Relaxed structures: P-3m1 SnS2(0001) on R-3 SbI3(0001)

4 cells of SnS2(0001) on 1 of SbI3(0001), with [2-1-10] along [1-210]; the film is strained by +1.4% and +1.4% in the plane and −1.1% along its normal. The learned potential PET-MAD placed the film on the substrate, for up to three pairs of terminations. DFT then relaxed up to 6 Å on each side of the interface, with the rest of the substrate held and the rest of the film rigid, and the same atoms of each slab alone.

The interface (18 I, 32 S, 6 Sb and 16 Sn atoms), relaxed in r2SCAN+rVV10:
72
Lattice="7.4315 0 0 -3.7157 6.4359 0 0 0 56" pbc="T T F"
I 1.218 2.159 7.423
I -2.451 4.308 7.422
I 1.245 6.409 7.423
Sb 0.005 0.001 9.203
Sb 0.004 4.295 9.165
I -1.205 2.13 10.949
I 2.479 4.321 10.947
I -1.262 6.42 10.952
I 4.919 0.023 14.288
I 1.276 2.164 14.288
I 4.952 4.249 14.288
Sb 3.716 2.145 16.03
Sb 0 4.291 16.091
I -1.237 2.187 17.834
I 2.44 4.271 17.834
I -1.203 6.413 17.834
I 1.217 2.118 21.153
I -2.48 4.336 21.152
I 1.29 6.426 21.154
Sb 0.009 0.003 22.861
Sb 3.726 2.149 22.964
I 2.493 0.084 24.701
I 6.129 2.111 24.706
I 2.554 4.247 24.702
S 0.073 2.16 28.116
S 3.767 2.16 28.105
S -1.817 5.36 28.118
S 1.901 5.398 28.117
Sn 0.053 0.016 29.566
Sn 3.764 0.017 29.559
Sn -1.805 3.229 29.559
Sn 1.914 3.236 29.558
S 1.915 1.084 31.006
S 5.627 1.094 31.006
S 0.053 4.306 31.003
S 3.763 4.304 31.006
S 0.056 2.162 33.991
S 3.772 2.162 33.991
S -1.802 5.38 33.991
S 1.914 5.38 33.991
Sn 0.055 0.017 35.436
Sn 3.771 0.017 35.436
Sn -1.802 3.235 35.436
Sn 1.913 3.235 35.436
S 1.913 1.09 36.882
S 5.629 1.09 36.882
S 0.055 4.308 36.882
S 3.771 4.308 36.882
S 0.056 2.162 39.855
S 3.772 2.162 39.855
S -1.802 5.38 39.855
S 1.914 5.38 39.855
Sn 0.055 0.017 41.3
Sn 3.771 0.017 41.3
Sn -1.802 3.235 41.3
Sn 1.913 3.235 41.3
S 1.913 1.09 42.746
S 5.629 1.09 42.746
S 0.055 4.308 42.746
S 3.771 4.308 42.746
S 0.054 2.166 45.719
S 3.77 2.166 45.719
S -1.804 5.384 45.719
S 1.912 5.384 45.719
Sn 0.056 0.021 47.164
Sn 3.772 0.021 47.164
Sn -1.802 3.239 47.164
Sn 1.914 3.239 47.164
S 1.914 1.093 48.61
S 5.629 1.093 48.61
S 0.056 4.311 48.61
S 3.772 4.311 48.61

The strained slab of P-3m1 SnS2(0001) alone (32 S and 16 Sn atoms), relaxed in r2SCAN+rVV10:
48
Lattice="7.4315 0 0 -3.7157 6.4359 0 0 0 33.6" pbc="T T F"
S 0.061 2.163 6.557
S 3.778 2.163 6.557
S -1.795 5.381 6.556
S 1.92 5.38 6.558
Sn 0.065 0.019 8.001
Sn 3.78 0.019 8.001
Sn -1.794 3.237 8.001
Sn 1.922 3.236 8.001
S 1.923 1.09 9.448
S 5.638 1.09 9.448
S 0.064 4.308 9.448
S 3.779 4.307 9.448
S 0.063 2.164 12.425
S 3.779 2.164 12.425
S -1.795 5.382 12.425
S 1.921 5.382 12.425
Sn 0.063 0.019 13.87
Sn 3.779 0.019 13.87
Sn -1.795 3.237 13.87
Sn 1.921 3.237 13.87
S 1.92 1.092 15.316
S 5.636 1.092 15.316
S 0.063 4.31 15.316
S 3.778 4.31 15.316
S 0.063 2.164 18.289
S 3.779 2.164 18.289
S -1.795 5.382 18.289
S 1.921 5.382 18.289
Sn 0.063 0.019 19.735
Sn 3.779 0.019 19.735
Sn -1.795 3.237 19.735
Sn 1.921 3.237 19.735
S 1.92 1.092 21.18
S 5.636 1.092 21.18
S 0.063 4.31 21.18
S 3.778 4.31 21.18
S 0.061 2.168 24.153
S 3.777 2.168 24.153
S -1.797 5.386 24.153
S 1.919 5.386 24.153
Sn 0.063 0.023 25.598
Sn 3.779 0.023 25.598
Sn -1.794 3.241 25.598
Sn 1.921 3.241 25.598
S 1.921 1.095 27.044
S 5.637 1.095 27.044
S 0.063 4.313 27.044
S 3.779 4.313 27.044
